Relaxed structures: P63/mmc Zr2N2S(0001) on P63/mmc MoSe2(0001)

7 cells of Zr2N2S(0001) on 9 of MoSe2(0001), with [1-540] along [11-20]; the film is strained by +3.9% and +3.9% in the plane and −2.5% along its normal. The learned potential PET-MAD placed the film on the substrate, for up to three pairs of terminations. DFT then relaxed up to 6 Å on each side of the interface, with the rest of the substrate held and the rest of the film rigid, and the same atoms of each slab alone.

The interface (36 Mo, 56 N, 28 S, 72 Se and 56 Zr atoms), relaxed in r2SCAN+rVV10:
248
Lattice="9.9299 0 0 -4.9649 8.5995 0 0 0 64" pbc="T T F"
Se 1.66 0.955 7.348
Se 4.97 0.955 7.348
Se 8.28 0.955 7.348
Se 0.005 3.822 7.348
Se 3.315 3.822 7.348
Se 6.625 3.822 7.348
Se -1.65 6.688 7.348
Se 1.66 6.688 7.348
Se 4.97 6.688 7.348
Mo 0.003 1.91 9.002
Mo 3.313 1.91 9.002
Mo 6.623 1.91 9.002
Mo -1.652 4.777 9.002
Mo 1.658 4.777 9.002
Mo 4.968 4.777 9.002
Mo -3.307 7.643 9.002
Mo 0.003 7.643 9.002
Mo 3.313 7.643 9.002
Se 1.657 0.954 10.651
Se 4.967 0.954 10.651
Se 8.277 0.954 10.651
Se 0.002 3.82 10.651
Se 3.312 3.82 10.651
Se 6.622 3.82 10.651
Se -1.653 6.687 10.651
Se 1.657 6.687 10.651
Se 4.967 6.687 10.651
Se 0 1.911 13.936
Se 3.31 1.911 13.936
Se 6.62 1.911 13.936
Se -1.655 4.777 13.936
Se 1.655 4.777 13.936
Se 4.965 4.777 13.936
Se -3.31 7.644 13.936
Se 0 7.644 13.936
Se 3.31 7.644 13.936
Mo 1.655 0.956 15.595
Mo 4.965 0.956 15.595
Mo 8.275 0.956 15.595
Mo 0 3.822 15.595
Mo 3.31 3.822 15.595
Mo 6.62 3.822 15.595
Mo -1.655 6.689 15.595
Mo 1.655 6.689 15.595
Mo 4.965 6.689 15.595
Se 0 1.911 17.255
Se 3.31 1.911 17.255
Se 6.62 1.911 17.255
Se -1.655 4.777 17.255
Se 1.655 4.777 17.255
Se 4.965 4.777 17.255
Se -3.31 7.644 17.255
Se 0 7.644 17.255
Se 3.31 7.644 17.255
Se 1.655 0.956 20.499
Se 4.965 0.956 20.499
Se 8.275 0.956 20.499
Se 0 3.822 20.499
Se 3.31 3.822 20.499
Se 6.62 3.822 20.499
Se -1.655 6.689 20.499
Se 1.655 6.689 20.499
Se 4.965 6.689 20.499
Mo 0 1.911 22.158
Mo 3.31 1.911 22.158
Mo 6.62 1.911 22.158
Mo -1.655 4.777 22.158
Mo 1.655 4.777 22.158
Mo 4.965 4.777 22.158
Mo -3.31 7.644 22.158
Mo 0 7.644 22.158
Mo 3.31 7.644 22.158
Se 1.655 0.956 23.817
Se 4.965 0.956 23.817
Se 8.275 0.956 23.817
Se 0 3.822 23.817
Se 3.31 3.822 23.817
Se 6.62 3.822 23.817
Se -1.655 6.689 23.817
Se 1.655 6.689 23.817
Se 4.965 6.689 23.817
Se 0.004 1.903 27.031
Se 3.294 1.906 27.045
Se 6.604 1.927 27.032
Se 1.641 4.78 27.045
Se 4.955 4.773 27.045
Se 3.282 7.631 27.031
Se -1.65 4.786 27.062
Se -3.323 7.62 27.061
Se -0.032 7.652 27.062
Mo 1.645 0.934 28.701
Mo 4.955 0.972 28.704
Mo 8.262 0.954 28.667
Mo 0.002 3.808 28.704
Mo 3.296 3.819 28.697
Mo 6.621 3.832 28.703
Mo -1.669 6.686 28.738
Mo 1.624 6.693 28.703
Mo 4.933 6.678 28.702
Se -0.007 1.883 30.332
Se 6.628 1.927 30.334
Se 3.271 7.652 30.331
Se 3.289 1.918 30.363
Se -1.634 4.758 30.383
Se 1.654 4.777 30.363
Se 4.945 4.763 30.363
Se -3.358 7.619 30.38
Se -0.017 7.681 30.382
N 2.581 0.163 33.306
N 6.106 1.319 33.33
N -0.301 2.594 33.331
N 3.273 3.806 33.326
N 6.772 5.033 33.306
N 0.459 6.225 33.306
N 4.007 7.5 33.331
Zr -0.985 4.613 33.737
Zr -3.834 7.091 33.739
Zr -0.261 8.318 33.737
Zr 8.235 0.941 33.804
Zr 1.883 2.159 33.774
Zr 5.391 3.43 33.773
Zr 2.54 5.832 33.772
S 0.439 0.533 35.612
S 3.978 1.756 35.614
S 7.519 2.99 35.612
S 1.141 4.217 35.614
S 4.691 5.443 35.614
S -1.695 6.672 35.598
S 1.851 7.893 35.612
Zr 8.234 0.938 37.469
Zr 1.851 2.167 37.467
Zr 5.397 3.394 37.467
Zr -0.987 4.627 37.463
Zr 2.56 5.851 37.467
Zr -3.82 7.08 37.463
Zr -0.28 8.306 37.463
N 2.56 0.118 37.868
N 6.107 1.346 37.867
N -0.278 2.576 37.867
N 3.269 3.804 37.868
N 6.817 5.033 37.868
N 0.431 6.262 37.868
N 3.98 7.49 37.867
N 8.234 0.939 39.58
N 1.851 2.167 39.58
N 5.397 3.396 39.58
N -0.987 4.624 39.58
N 2.56 5.853 39.58
N -3.824 7.081 39.58
N -0.277 8.31 39.58
Zr 2.561 0.118 39.982
Zr 6.107 1.347 39.982
Zr -0.276 2.576 39.982
Zr 3.27 3.804 39.982
Zr 6.817 5.033 39.982
Zr 0.433 6.261 39.982
Zr 3.979 7.49 39.982
S 0.431 0.528 41.848
S 3.978 1.757 41.848
S 7.524 2.986 41.848
S 1.141 4.214 41.848
S 4.687 5.442 41.848
S -1.697 6.671 41.848
S 1.85 7.899 41.848
Zr 2.56 0.119 43.713
Zr 6.106 1.348 43.713
Zr -0.277 2.576 43.713
Zr 3.269 3.805 43.713
Zr 6.816 5.033 43.713
Zr 0.432 6.262 43.713
Zr 3.979 7.49 43.713
N 8.233 0.939 44.115
N 1.85 2.167 44.115
N 5.396 3.396 44.115
N -0.987 4.624 44.115
N 2.559 5.853 44.115
N -3.824 7.081 44.115
N -0.278 8.31 44.115
N 2.56 0.119 45.839
N 6.106 1.347 45.839
N -0.277 2.576 45.839
N 3.269 3.804 45.839
N 6.816 5.033 45.839
N 0.432 6.261 45.839
N 3.978 7.49 45.839
Zr 8.234 0.939 46.24
Zr 1.85 2.168 46.24
Zr 5.396 3.396 46.24
Zr -0.987 4.625 46.24
Zr 2.559 5.853 46.24
Zr -3.824 7.082 46.24
Zr -0.278 8.31 46.24
S 0.433 0.529 48.107
S 3.98 1.757 48.107
S 7.526 2.986 48.107
S 1.143 4.214 48.107
S 4.689 5.443 48.107
S -1.694 6.671 48.107
S 1.852 7.9 48.107
Zr 8.235 0.939 49.973
Zr 1.851 2.167 49.973
Zr 5.398 3.396 49.973
Zr -0.986 4.624 49.973
Zr 2.561 5.853 49.973
Zr -3.823 7.081 49.973
Zr -0.277 8.31 49.973
N 2.561 0.119 50.374
N 6.107 1.348 50.374
N -0.276 2.576 50.374
N 3.27 3.805 50.374
N 6.817 5.033 50.374
N 0.433 6.262 50.374
N 3.979 7.49 50.374
N 8.234 0.939 52.097
N 1.851 2.167 52.097
N 5.397 3.396 52.097
N -0.987 4.624 52.097
N 2.56 5.853 52.097
N -3.824 7.081 52.097
N -0.277 8.31 52.097
Zr 2.558 0.119 52.488
Zr 6.105 1.348 52.488
Zr -0.279 2.576 52.488
Zr 3.267 3.805 52.488
Zr 6.814 5.033 52.488
Zr 0.43 6.262 52.488
Zr 3.977 7.49 52.488
S 0.429 0.529 54.356
S 3.975 1.757 54.356
S 7.522 2.986 54.356
S 1.138 4.214 54.356
S 4.685 5.443 54.356
S -1.699 6.671 54.356
S 1.848 7.9 54.356
Zr 2.559 0.121 56.198
Zr 6.105 1.35 56.198
Zr -0.279 2.578 56.198
Zr 3.268 3.807 56.198
Zr 6.814 5.035 56.198
Zr 0.431 6.264 56.198
Zr 3.977 7.492 56.198
N 8.23 0.944 56.672
N 1.847 2.173 56.672
N 5.393 3.401 56.672
N -0.99 4.63 56.672
N 2.556 5.858 56.672
N -3.827 7.087 56.672
N -0.281 8.315 56.672

The strained slab of P63/mmc Zr2N2S(0001) alone (56 N, 28 S and 56 Zr atoms), relaxed in r2SCAN+rVV10:
140
Lattice="9.9299 0 0 -4.9649 8.5995 0 0 0 38.4" pbc="T T F"
N 2.557 0.119 7.519
N 6.105 1.347 7.519
N -0.279 2.577 7.519
N 3.269 3.804 7.519
N 6.815 5.034 7.519
N 0.432 6.263 7.519
N 3.976 7.491 7.519
Zr 8.233 0.941 7.982
Zr 1.85 2.169 7.982
Zr 5.395 3.398 7.982
Zr -0.988 4.626 7.982
Zr 2.559 5.857 7.982
Zr -3.823 7.084 7.982
Zr -0.277 8.312 7.982
S 0.43 0.528 9.83
S 3.977 1.756 9.831
S 7.523 2.985 9.831
S 1.139 4.213 9.831
S 4.686 5.442 9.83
S -1.698 6.67 9.831
S 1.849 7.899 9.83
Zr 8.232 0.936 11.688
Zr 1.848 2.164 11.688
Zr 5.394 3.393 11.688
Zr -0.989 4.621 11.688
Zr 2.557 5.85 11.688
Zr -3.826 7.078 11.688
Zr -0.28 8.307 11.688
N 2.558 0.117 12.091
N 6.104 1.345 12.091
N -0.279 2.574 12.091
N 3.267 3.802 12.091
N 6.813 5.031 12.091
N 0.43 6.259 12.091
N 3.976 7.488 12.091
N 8.231 0.936 13.803
N 1.848 2.165 13.803
N 5.394 3.393 13.803
N -0.989 4.622 13.803
N 2.557 5.85 13.803
N -3.826 7.079 13.803
N -0.28 8.307 13.803
Zr 2.558 0.116 14.205
Zr 6.105 1.345 14.205
Zr -0.279 2.573 14.205
Zr 3.267 3.802 14.205
Zr 6.814 5.03 14.205
Zr 0.43 6.259 14.205
Zr 3.977 7.487 14.205
S 0.429 0.526 16.071
S 3.975 1.754 16.071
S 7.521 2.983 16.071
S 1.138 4.212 16.071
S 4.684 5.44 16.071
S -1.699 6.668 16.071
S 1.847 7.897 16.071
Zr 2.558 0.117 17.937
Zr 6.104 1.345 17.937
Zr -0.28 2.574 17.937
Zr 3.267 3.802 17.937
Zr 6.813 5.031 17.937
Zr 0.43 6.259 17.937
Zr 3.976 7.488 17.937
N 8.231 0.936 18.338
N 1.847 2.165 18.338
N 5.394 3.393 18.338
N -0.99 4.622 18.338
N 2.557 5.85 18.338
N -3.827 7.079 18.338
N -0.281 8.307 18.338
N 2.557 0.116 20.062
N 6.104 1.345 20.062
N -0.28 2.573 20.062
N 3.267 3.802 20.062
N 6.813 5.03 20.062
N 0.429 6.259 20.062
N 3.976 7.487 20.062
Zr 8.231 0.937 20.463
Zr 1.847 2.165 20.463
Zr 5.394 3.394 20.463
Zr -0.99 4.622 20.463
Zr 2.557 5.851 20.463
Zr -3.827 7.079 20.463
Zr -0.281 8.308 20.463
S 0.431 0.526 22.33
S 3.977 1.755 22.33
S 7.524 2.983 22.33
S 1.14 4.212 22.33
S 4.686 5.44 22.33
S -1.697 6.669 22.33
S 1.849 7.897 22.33
Zr 8.232 0.936 24.196
Zr 1.849 2.165 24.196
Zr 5.395 3.393 24.196
Zr -0.989 4.622 24.196
Zr 2.558 5.85 24.196
Zr -3.826 7.079 24.196
Zr -0.279 8.307 24.196
N 2.558 0.117 24.598
N 6.105 1.345 24.598
N -0.279 2.574 24.598
N 3.268 3.802 24.598
N 6.814 5.031 24.598
N 0.43 6.259 24.598
N 3.977 7.488 24.598
N 8.231 0.936 26.321
N 1.848 2.165 26.321
N 5.394 3.393 26.321
N -0.989 4.622 26.321
N 2.557 5.85 26.321
N -3.826 7.079 26.321
N -0.28 8.307 26.321
Zr 2.556 0.117 26.711
Zr 6.102 1.345 26.711
Zr -0.282 2.574 26.711
Zr 3.265 3.802 26.711
Zr 6.811 5.031 26.711
Zr 0.428 6.259 26.711
Zr 3.974 7.488 26.711
S 0.426 0.526 28.579
S 3.973 1.755 28.579
S 7.519 2.983 28.579
S 1.136 4.212 28.579
S 4.682 5.44 28.579
S -1.702 6.669 28.579
S 1.845 7.897 28.579
Zr 2.556 0.119 30.421
Zr 6.102 1.347 30.421
Zr -0.281 2.576 30.421
Zr 3.265 3.804 30.421
Zr 6.811 5.033 30.421
Zr 0.428 6.261 30.421
Zr 3.974 7.49 30.421
N 8.228 0.942 30.895
N 1.844 2.17 30.895
N 5.39 3.399 30.895
N -0.993 4.627 30.895
N 2.553 5.856 30.895
N -3.83 7.084 30.895
N -0.284 8.313 30.895
